Relaxed structures from a DFT study of cyclo[CH2CH2CH2CH2CH] adsorbed on Mo/Si-terminated tetragonal MoSi2(110)

They can include metastable forms and reference structures, such as a clean host or a free molecule. Learned potentials proposed many of the starting structures, and made any amorphous part.

A slab (C5H9Mo28Si56), relaxed in rev-vdW-DF2 with the first 42 atoms held:
98
Lattice="12.0174 0 0 -6.0044 10.4182 0 0 0 25" pbc="T T F"
Si 10.746 0.245 6
Mo 8.155 0.744 6
Si 5.564 1.243 6
Si 3.021 1.733 6
Mo 0.43 2.232 6
Si 9.857 2.732 6
Si 7.314 3.222 6
Mo 4.723 3.721 6
Si 2.132 4.22 6
Si -0.411 4.71 6
Mo -3.002 5.209 6
Si 6.424 5.708 6
Si 3.881 6.198 6
Mo 1.29 6.697 6
Si -1.301 7.197 6
Si -3.844 7.686 6
Mo 5.583 8.186 6
Si 2.992 8.685 6
Si 0.449 9.175 6
Mo -2.142 9.674 6
Si -4.733 10.173 6
Mo 0 0 8.274
Si 9.426 0.499 8.274
Si 6.884 0.989 8.274
Mo 4.293 1.488 8.274
Si 1.702 1.988 8.274
Si -0.841 2.477 8.274
Mo 8.585 2.977 8.274
Si 5.994 3.476 8.274
Si 3.451 3.966 8.274
Mo 0.86 4.465 8.274
Si -1.731 4.964 8.274
Si 7.744 5.454 8.274
Mo 5.153 5.953 8.274
Si 2.562 6.452 8.274
Si 0.019 6.942 8.274
Mo -2.572 7.441 8.274
Si 6.854 7.941 8.274
Si 4.312 8.431 8.274
Mo 1.721 8.93 8.274
Si -0.871 9.429 8.274
Si -3.413 9.919 8.274
Mo 8.162 0.741 10.514
Mo 0.429 2.237 10.524
Mo 4.742 3.717 10.496
Mo -3 5.209 10.512
Mo 1.288 6.696 10.525
Mo 5.585 8.189 10.51
Mo -2.14 9.67 10.511
Si 10.748 0.246 10.566
Si 5.564 1.242 10.564
Si 3.033 1.75 10.578
Si 9.853 2.733 10.573
Si 7.306 3.221 10.574
Si 2.15 4.217 10.609
Si -0.415 4.712 10.56
Si 6.424 5.709 10.567
Si 3.886 6.18 10.576
Si -1.3 7.194 10.572
Si -3.847 7.687 10.568
Si 2.995 8.681 10.565
Si 0.449 9.176 10.571
Si -4.729 10.179 10.563
Mo 0.009 0.009 12.718
Mo 4.298 1.47 12.722
Mo 8.57 2.974 12.728
Mo 0.822 4.471 12.74
Mo 5.158 5.973 12.722
Mo -2.578 7.443 12.721
Mo 1.726 8.923 12.722
Si 9.403 0.5 12.819
Si 6.903 0.98 12.798
Si 1.722 2.03 12.796
Si -0.834 2.458 12.815
Si 5.882 3.501 12.836
Si -1.762 4.964 12.816
Si 7.765 5.446 12.806
Si 2.554 6.399 12.79
Si 0.04 6.962 12.822
Si 6.824 7.94 12.813
Si 4.33 8.447 12.807
Si -0.897 9.434 12.82
Si -3.402 9.921 12.805
Si 3.465 3.959 13.441
H 0.608 4.381 14.847
H 3.462 6.219 15.256
H 1.88 2.311 15.424
C 3.327 4.008 15.403
H 4.277 3.558 15.734
C 0.994 4.276 15.908
H 1.188 6.468 15.899
C 2.117 3.246 15.96
C 3.154 5.438 15.977
C 1.655 5.583 16.358
H 0.093 4.002 16.476
H 3.798 5.577 16.86
H 2.298 2.97 17.015
H 1.546 5.688 17.449

A slab (C5H9Mo28Si56), relaxed in rev-vdW-DF2 with the first 42 atoms held:
98
Lattice="12.0174 0 0 -6.0044 10.4182 0 0 0 25" pbc="T T F"
Si 10.746 0.245 6
Mo 8.155 0.744 6
Si 5.564 1.243 6
Si 3.021 1.733 6
Mo 0.43 2.232 6
Si 9.857 2.732 6
Si 7.314 3.222 6
Mo 4.723 3.721 6
Si 2.132 4.22 6
Si -0.411 4.71 6
Mo -3.002 5.209 6
Si 6.424 5.708 6
Si 3.881 6.198 6
Mo 1.29 6.697 6
Si -1.301 7.197 6
Si -3.844 7.686 6
Mo 5.583 8.186 6
Si 2.992 8.685 6
Si 0.449 9.175 6
Mo -2.142 9.674 6
Si -4.733 10.173 6
Mo 0 0 8.274
Si 9.426 0.499 8.274
Si 6.884 0.989 8.274
Mo 4.293 1.488 8.274
Si 1.702 1.988 8.274
Si -0.841 2.477 8.274
Mo 8.585 2.977 8.274
Si 5.994 3.476 8.274
Si 3.451 3.966 8.274
Mo 0.86 4.465 8.274
Si -1.731 4.964 8.274
Si 7.744 5.454 8.274
Mo 5.153 5.953 8.274
Si 2.562 6.452 8.274
Si 0.019 6.942 8.274
Mo -2.572 7.441 8.274
Si 6.854 7.941 8.274
Si 4.312 8.431 8.274
Mo 1.721 8.93 8.274
Si -0.871 9.429 8.274
Si -3.413 9.919 8.274
Mo 8.161 0.741 10.514
Mo 0.43 2.233 10.521
Mo 4.729 3.72 10.519
Mo -3.001 5.207 10.513
Mo 1.291 6.699 10.519
Mo 5.587 8.183 10.519
Mo -2.137 9.674 10.517
Si 10.749 0.246 10.567
Si 5.567 1.239 10.565
Si 3.029 1.742 10.575
Si 9.857 2.73 10.572
Si 7.311 3.22 10.56
Si 2.137 4.219 10.594
Si -0.419 4.712 10.56
Si 6.427 5.71 10.567
Si 3.887 6.188 10.573
Si -1.3 7.196 10.568
Si -3.846 7.686 10.569
Si 2.997 8.682 10.566
Si 0.45 9.175 10.573
Si -4.727 10.176 10.563
Mo 0.01 0.007 12.719
Mo 4.3 1.469 12.729
Mo 8.569 2.971 12.719
Mo 0.821 4.473 12.712
Mo 5.162 5.973 12.738
Mo -2.575 7.444 12.719
Mo 1.729 8.922 12.724
Si 9.404 0.502 12.818
Si 6.907 0.975 12.811
Si 1.698 2.016 12.804
Si -0.825 2.473 12.823
Si 5.955 3.482 12.772
Si -1.773 4.963 12.827
Si 7.769 5.45 12.819
Si 2.544 6.417 12.79
Si 0.039 6.95 12.819
Si 6.831 7.953 12.824
Si 4.338 8.451 12.814
Si -0.898 9.419 12.826
Si -3.396 9.912 12.812
Si 3.397 3.963 13.184
H 4.407 1.946 14.947
H 5.136 5.489 14.859
C 3.497 4.003 15.128
H 2.471 4.106 15.524
C 4.353 5.189 15.626
C 4.157 2.727 15.722
H 6.283 3.187 15.687
H 3.768 6.091 15.849
H 3.479 2.214 16.422
C 5.449 3.195 16.412
C 5.151 4.643 16.82
H 6.058 5.228 17.037
H 5.74 2.551 17.254
H 4.512 4.665 17.719

A slab (C5H9Mo28Si56), relaxed in rev-vdW-DF2 with the first 42 atoms held:
98
Lattice="12.0174 0 0 -6.0044 10.4182 0 0 0 25" pbc="T T F"
Si 10.746 0.245 6
Mo 8.155 0.744 6
Si 5.564 1.243 6
Si 3.021 1.733 6
Mo 0.43 2.232 6
Si 9.857 2.732 6
Si 7.314 3.222 6
Mo 4.723 3.721 6
Si 2.132 4.22 6
Si -0.411 4.71 6
Mo -3.002 5.209 6
Si 6.424 5.708 6
Si 3.881 6.198 6
Mo 1.29 6.697 6
Si -1.301 7.197 6
Si -3.844 7.686 6
Mo 5.583 8.186 6
Si 2.992 8.685 6
Si 0.449 9.175 6
Mo -2.142 9.674 6
Si -4.733 10.173 6
Mo 0 0 8.274
Si 9.426 0.499 8.274
Si 6.884 0.989 8.274
Mo 4.293 1.488 8.274
Si 1.702 1.988 8.274
Si -0.841 2.477 8.274
Mo 8.585 2.977 8.274
Si 5.994 3.476 8.274
Si 3.451 3.966 8.274
Mo 0.86 4.465 8.274
Si -1.731 4.964 8.274
Si 7.744 5.454 8.274
Mo 5.153 5.953 8.274
Si 2.562 6.452 8.274
Si 0.019 6.942 8.274
Mo -2.572 7.441 8.274
Si 6.854 7.941 8.274
Si 4.312 8.431 8.274
Mo 1.721 8.93 8.274
Si -0.871 9.429 8.274
Si -3.413 9.919 8.274
Mo 8.152 0.733 10.527
Mo 0.431 2.234 10.517
Mo 4.722 3.722 10.519
Mo -3.003 5.21 10.518
Mo 1.292 6.71 10.519
Mo 5.585 8.186 10.517
Mo -2.139 9.673 10.524
Si 10.747 0.247 10.568
Si 5.564 1.243 10.562
Si 3.022 1.732 10.571
Si 9.859 2.733 10.567
Si 7.313 3.225 10.566
Si 2.132 4.217 10.564
Si -0.413 4.707 10.564
Si 6.425 5.71 10.573
Si 3.883 6.198 10.559
Si -1.304 7.195 10.56
Si -3.847 7.686 10.573
Si 2.987 8.688 10.589
Si 0.452 9.174 10.588
Si -4.73 10.174 10.572
Mo 0.004 0.007 12.717
Mo 4.304 1.484 12.72
Mo 8.584 2.971 12.712
Mo 0.864 4.475 12.712
Mo 5.141 5.96 12.721
Mo -2.573 7.433 12.718
Si 9.409 0.509 12.824
Si 6.9 1.027 12.804
Si 1.684 1.988 12.824
Si -0.821 2.473 12.827
Si 5.97 3.487 12.832
Si 3.466 3.957 12.828
Si -1.753 4.965 12.832
Si 7.766 5.451 12.829
Si 2.54 6.434 12.789
Si 0.017 6.906 12.795
Si 6.825 7.95 12.847
Si 4.356 8.437 12.8
Si -0.899 9.413 12.82
Si -3.381 9.909 12.85
Mo 1.728 8.894 12.866
C 1.752 8.654 15.139
H 3.768 6.473 15.279
H -0.069 7.368 15.348
H 1.373 9.68 15.311
H 1.603 5.639 15.386
H 3.972 8.88 15.367
C 0.86 7.64 15.881
C 3.089 8.461 15.88
C 3.21 6.947 16.115
C 1.757 6.417 16.161
H 0.536 8.081 16.845
H 3.034 8.975 16.861
H 3.78 6.711 17.026
H 1.512 5.943 17.123

A slab (C5H9Mo28Si56), relaxed in rev-vdW-DF2 with the first 42 atoms held:
98
Lattice="12.0174 0 0 -6.0044 10.4182 0 0 0 25" pbc="T T F"
Si 10.746 0.245 6
Mo 8.155 0.744 6
Si 5.564 1.243 6
Si 3.021 1.733 6
Mo 0.43 2.232 6
Si 9.857 2.732 6
Si 7.314 3.222 6
Mo 4.723 3.721 6
Si 2.132 4.22 6
Si -0.411 4.71 6
Mo -3.002 5.209 6
Si 6.424 5.708 6
Si 3.881 6.198 6
Mo 1.29 6.697 6
Si -1.301 7.197 6
Si -3.844 7.686 6
Mo 5.583 8.186 6
Si 2.992 8.685 6
Si 0.449 9.175 6
Mo -2.142 9.674 6
Si -4.733 10.173 6
Mo 0 0 8.274
Si 9.426 0.499 8.274
Si 6.884 0.989 8.274
Mo 4.293 1.488 8.274
Si 1.702 1.988 8.274
Si -0.841 2.477 8.274
Mo 8.585 2.977 8.274
Si 5.994 3.476 8.274
Si 3.451 3.966 8.274
Mo 0.86 4.465 8.274
Si -1.731 4.964 8.274
Si 7.744 5.454 8.274
Mo 5.153 5.953 8.274
Si 2.562 6.452 8.274
Si 0.019 6.942 8.274
Mo -2.572 7.441 8.274
Si 6.854 7.941 8.274
Si 4.312 8.431 8.274
Mo 1.721 8.93 8.274
Si -0.871 9.429 8.274
Si -3.413 9.919 8.274
Mo 8.159 0.737 10.509
Mo 0.438 2.232 10.51
Mo 4.724 3.728 10.525
Mo -2.992 5.211 10.524
Mo 1.292 6.695 10.514
Mo 5.58 8.186 10.515
Mo -2.139 9.672 10.519
Si 10.746 0.247 10.569
Si 5.57 1.246 10.56
Si 3.025 1.737 10.564
Si 9.858 2.726 10.561
Si 7.323 3.23 10.577
Si 2.133 4.22 10.573
Si -0.417 4.709 10.572
Si 6.432 5.708 10.6
Si 3.875 6.201 10.563
Si -1.296 7.197 10.57
Si -3.834 7.676 10.568
Si 2.993 8.683 10.57
Si 0.446 9.174 10.571
Si -4.728 10.173 10.563
Mo 4.304 1.5 12.714
Mo 8.597 2.947 12.714
Mo 0.85 4.455 12.725
Mo 5.125 5.968 12.73
Mo -2.571 7.475 12.74
Mo 1.718 8.931 12.721
Mo -5.996 10.413 12.717
Si 9.403 0.484 12.821
Si 6.903 0.986 12.804
Si 1.684 1.989 12.812
Si -0.819 2.469 12.799
Si 5.998 3.501 12.81
Si 3.47 3.959 12.828
Si -1.789 4.964 12.826
Si 2.53 6.453 12.827
Si 0.046 6.935 12.818
Si 6.851 7.919 12.751
Si 4.336 8.45 12.818
Si -0.896 9.443 12.825
Si -3.389 9.948 12.817
Si 7.739 5.397 13.224
H 5.509 6.26 14.906
H -3.114 7.442 14.873
C 7.667 5.611 15.16
H 7.897 4.627 15.603
C 6.297 6.11 15.701
C -3.309 6.64 15.653
H 6.455 8.279 15.66
H -2.336 6.194 15.896
H 5.852 5.374 16.388
C 6.568 7.457 16.392
C -3.982 7.367 16.828
H -3.533 8.348 17.045
H 5.874 7.66 17.22
H -3.888 6.744 17.734

A slab (C5H9Mo28Si56), relaxed in rev-vdW-DF2 with the first 42 atoms held:
98
Lattice="12.0174 0 0 -6.0044 10.4182 0 0 0 25" pbc="T T F"
Si 10.746 0.245 6
Mo 8.155 0.744 6
Si 5.564 1.243 6
Si 3.021 1.733 6
Mo 0.43 2.232 6
Si 9.857 2.732 6
Si 7.314 3.222 6
Mo 4.723 3.721 6
Si 2.132 4.22 6
Si -0.411 4.71 6
Mo -3.002 5.209 6
Si 6.424 5.708 6
Si 3.881 6.198 6
Mo 1.29 6.697 6
Si -1.301 7.197 6
Si -3.844 7.686 6
Mo 5.583 8.186 6
Si 2.992 8.685 6
Si 0.449 9.175 6
Mo -2.142 9.674 6
Si -4.733 10.173 6
Mo 0 0 8.274
Si 9.426 0.499 8.274
Si 6.884 0.989 8.274
Mo 4.293 1.488 8.274
Si 1.702 1.988 8.274
Si -0.841 2.477 8.274
Mo 8.585 2.977 8.274
Si 5.994 3.476 8.274
Si 3.451 3.966 8.274
Mo 0.86 4.465 8.274
Si -1.731 4.964 8.274
Si 7.744 5.454 8.274
Mo 5.153 5.953 8.274
Si 2.562 6.452 8.274
Si 0.019 6.942 8.274
Mo -2.572 7.441 8.274
Si 6.854 7.941 8.274
Si 4.312 8.431 8.274
Mo 1.721 8.93 8.274
Si -0.871 9.429 8.274
Si -3.413 9.919 8.274
Mo 8.163 0.761 10.533
Si 5.558 1.245 10.546
Mo 0.43 2.231 10.522
Mo 4.723 3.719 10.527
Mo 9.008 5.191 10.527
Mo 1.288 6.697 10.513
Mo 5.583 8.186 10.507
Mo -2.14 9.671 10.512
Si 10.749 0.244 10.569
Si 3.019 1.731 10.575
Si 9.847 2.729 10.598
Si 7.319 3.23 10.599
Si 2.133 4.221 10.575
Si -0.408 4.709 10.552
Si 6.418 5.711 10.563
Si 3.873 6.203 10.562
Si -1.3 7.195 10.564
Si -3.845 7.688 10.562
Si 2.992 8.684 10.567
Si 0.45 9.171 10.566
Si -4.726 10.168 10.563
Si 6.851 0.928 12.745
Mo 4.313 1.479 12.715
Mo 0.844 4.469 12.712
Mo 5.132 5.967 12.705
Mo -2.581 7.42 12.71
Mo 1.727 8.953 12.72
Mo -5.987 10.404 12.71
Si 9.438 0.453 12.835
Si 1.681 1.982 12.849
Si -0.777 2.455 12.816
Si 5.941 3.504 12.835
Si -1.72 4.997 12.783
Si 7.728 5.507 12.804
Si 2.517 6.445 12.832
Si 0.052 6.956 12.831
Si 6.821 7.93 12.825
Si 4.346 8.438 12.824
Si -0.915 9.408 12.834
Si -3.376 9.925 12.826
Mo 8.604 3.026 12.92
Si 3.477 3.97 12.858
H 7.827 2.161 14.467
C 9.38 3.702 15.046
H -1.578 3.435 15.152
H 6.865 5.082 15.331
H -2.84 5.891 15.345
C 8.421 2.61 15.39
H 8.892 1.683 15.756
C 8.974 4.931 15.858
H 6.332 2.836 16.11
C 7.488 4.726 16.172
C 7.347 3.205 16.325
H -2.454 4.944 16.794
H 7.159 5.277 17.064
H 7.596 2.901 17.355
